Relaxed point defects in La4LiCu3O4Se4 (P-42m)

Each is one defect in a periodic cell, named by the atoms that it adds and removes. Nearby atoms may have rearranged, and its site needn't be the most stable one. Unless it was free, the lattice is the bulk crystal's, which may come from another functional.

Cu in place of one La atom (Cu13La15Li4O16Se16, charge -1, atomic moments summing to 1 μB), loosely relaxed in r2SCAN:
64
Lattice="-11.4965 0 0 0 -11.4965 0 -5.7483 -5.7483 8.8569" pbc="T T T"
O -5.764 -11.495 0.023
O -2.859 -11.496 0.026
O -5.763 -8.626 0.027
O -2.861 -8.626 0.02
O -11.492 -5.765 0.025
O -8.623 -5.766 0.025
O -11.493 -2.864 0.028
O -8.623 -2.862 0.024
Cu -10.066 -10.067 0.145
O -5.754 -5.754 0.061
O -2.857 -5.759 0.064
O -5.753 -2.863 0.064
O -2.859 -2.862 0.06
La -1.364 -7.267 1.249
La -1.367 -1.369 1.246
La -4.308 -10.052 1.26
La -7.267 -7.267 1.255
La -10.054 -4.308 1.26
La -4.302 -4.305 1.285
La -7.264 -1.366 1.251
Se -10.039 -12.952 2.974
Se -4.31 -12.912 2.973
Se -12.957 -10.034 2.979
Se -7.152 -10.047 2.983
Se -10.051 -7.153 2.982
Se -4.314 -7.185 2.953
Se -12.918 -4.306 2.976
Se -7.193 -4.31 2.962
Cu -11.456 -14.359 4.442
Cu -5.772 -14.352 4.43
Cu -14.318 -14.311 4.414
Cu -14.358 -11.462 4.444
Cu -8.607 -11.466 4.44
Li -11.448 -11.449 4.383
Cu -5.715 -8.65 4.44
Cu -2.924 -8.655 4.42
Cu -11.464 -8.61 4.444
Cu -8.648 -8.646 4.407
Cu -14.351 -5.783 4.423
Li -5.762 -5.764 4.427
Cu -8.649 -5.73 4.447
Cu -8.665 -2.915 4.424
Li -5.749 -11.483 4.456
Li -11.485 -5.752 4.454
Se -4.29 -4.298 5.848
Se -12.905 -12.909 5.919
Se -7.209 -12.944 5.917
Se -10.049 -10.053 5.947
Se -12.942 -7.21 5.918
Se -7.191 -7.201 5.914
Se -4.31 -10.068 5.968
Se -10.068 -4.318 5.967
La -12.913 -15.807 7.608
La -7.216 -15.81 7.597
La -15.801 -12.917 7.606
La -15.8 -7.223 7.602
La -10.056 -12.925 7.693
La -12.919 -10.06 7.692
La -7.196 -10.061 7.686
La -10.052 -7.205 7.687
O -14.414 -14.415 8.793
O -5.712 -14.416 8.78
O -14.412 -5.713 8.789
O -5.711 -5.713 8.781
